Relaxed surfaces of BaIn2SbBi (R-3m)

Miller indices refer to the conventional cell with roughly a = 4.7 Å, c = 57.8 Å. A slab's termination, or an adsorbate's site, needn't be the most stable one. Unless it was free, the lattice is the bulk crystal's, which may come from another functional.

A (01-15) slab (6 Ba, 6 Bi, 12 In and 6 Sb atoms), relaxed in r2SCAN+rVV10:
30
Lattice="4.6799 0 0 2.34 20.3165 0 0 0 26.4402" pbc="T T F"
Bi 4.68 6.988 7.89
In 2.34 8.865 8.223
Ba 2.34 4.309 8.448
Sb 4.68 1.79 8.96
In 4.68 17.944 9.741
Sb 2.34 16.251 9.84
In 2.34 0.433 9.863
Ba 4.68 13.679 10.293
Bi 2.34 10.977 10.563
In 4.68 6.893 10.849
In 4.68 9.536 11.737
Bi 2.34 5.306 11.752
Ba 4.68 2.76 12.339
Sb 2.34 0.172 12.848
In 2.34 16.29 12.78
Sb 4.68 14.754 13.593
In 2.34 18.953 13.661
Ba 2.34 12.166 14.101
In 2.34 5.39 14.703
Bi 4.68 9.62 14.688
In 2.34 8.034 15.591
Bi 4.68 3.949 15.877
Ba 2.34 1.247 16.147
In 4.68 14.493 16.577
Sb 2.34 18.992 16.6
In 4.68 17.299 16.699
Sb 2.34 13.136 17.48
Ba 4.68 10.618 17.992
In 4.68 6.061 18.217
Bi 2.34 7.938 18.55

A (0 1 -1 11) slab (8 Ba, 8 Bi, 16 In and 8 Sb atoms), relaxed in r2SCAN+rVV10:
40
Lattice="4.6799 0 0 2.34 24.2482 0 0 0 27.5725" pbc="T T F"
Bi 2.34 15.881 7.66
In 4.68 14.111 7.888
Ba 4.68 18.396 8.105
Sb 2.34 20.914 8.568
In 4.68 22.505 8.986
Sb 4.68 2.326 9.554
Ba 2.34 4.766 9.778
Bi 4.68 7.412 9.976
In 2.34 0.791 10.094
In 2.34 9.077 10.444
Bi 4.68 13.251 10.859
Ba 2.34 15.854 11.224
In 2.34 20.094 11.392
In 2.34 11.645 11.471
Sb 4.68 18.401 11.634
Sb 4.68 23.968 12.835
In 4.68 6.709 12.92
Ba 4.68 2.282 13.081
In 2.34 22.261 13.144
Bi 2.34 4.937 13.276
Bi 2.34 10.678 14.297
In 4.68 17.602 14.429
Ba 4.68 13.333 14.492
In 4.68 8.906 14.653
Sb 2.34 15.895 14.737
Sb 2.34 21.462 15.939
In 2.34 3.97 16.101
In 4.68 19.769 16.18
Ba 4.68 24.009 16.349
Bi 4.68 2.364 16.713
In 2.34 6.538 17.129
In 2.34 14.825 17.478
Bi 4.68 8.204 17.597
Ba 2.34 10.849 17.794
Sb 4.68 13.29 18.019
In 2.34 17.358 18.587
Sb 4.68 18.949 19.004
Ba 2.34 21.468 19.467
In 4.68 1.505 19.684
Bi 4.68 23.982 19.913

A (01-12) slab (6 Ba, 6 Bi, 12 In and 6 Sb atoms), relaxed in r2SCAN+rVV10:
30
Lattice="4.6799 0 0 0 19.3502 0 0 0 27.4518" pbc="T T F"
In 0 19.001 8.098
Sb 2.34 17.024 8.648
Bi 0 7.329 8.688
In 2.34 9.002 9.223
Ba 0 14.75 9.5
Ba 2.34 4.416 9.728
Bi 2.34 11.681 10.402
Sb 0 2.166 10.756
In 2.34 17.486 11.449
In 0 7.772 11.72
In 0 10.583 11.938
In 2.34 0.895 11.982
Sb 0 16.122 12.611
Bi 2.34 6.257 12.691
Ba 2.34 13.826 13.61
Ba 0 3.827 13.841
Sb 2.34 1.531 14.841
Bi 0 11.395 14.76
In 2.34 7.07 15.514
In 0 16.757 15.47
In 2.34 9.881 15.732
In 0 0.166 16.003
Sb 2.34 15.486 16.696
Bi 0 5.971 17.05
Ba 0 13.236 17.724
Ba 2.34 2.902 17.952
In 0 8.651 18.228
Sb 0 0.628 18.804
Bi 2.34 10.323 18.763
In 2.34 18.001 19.354
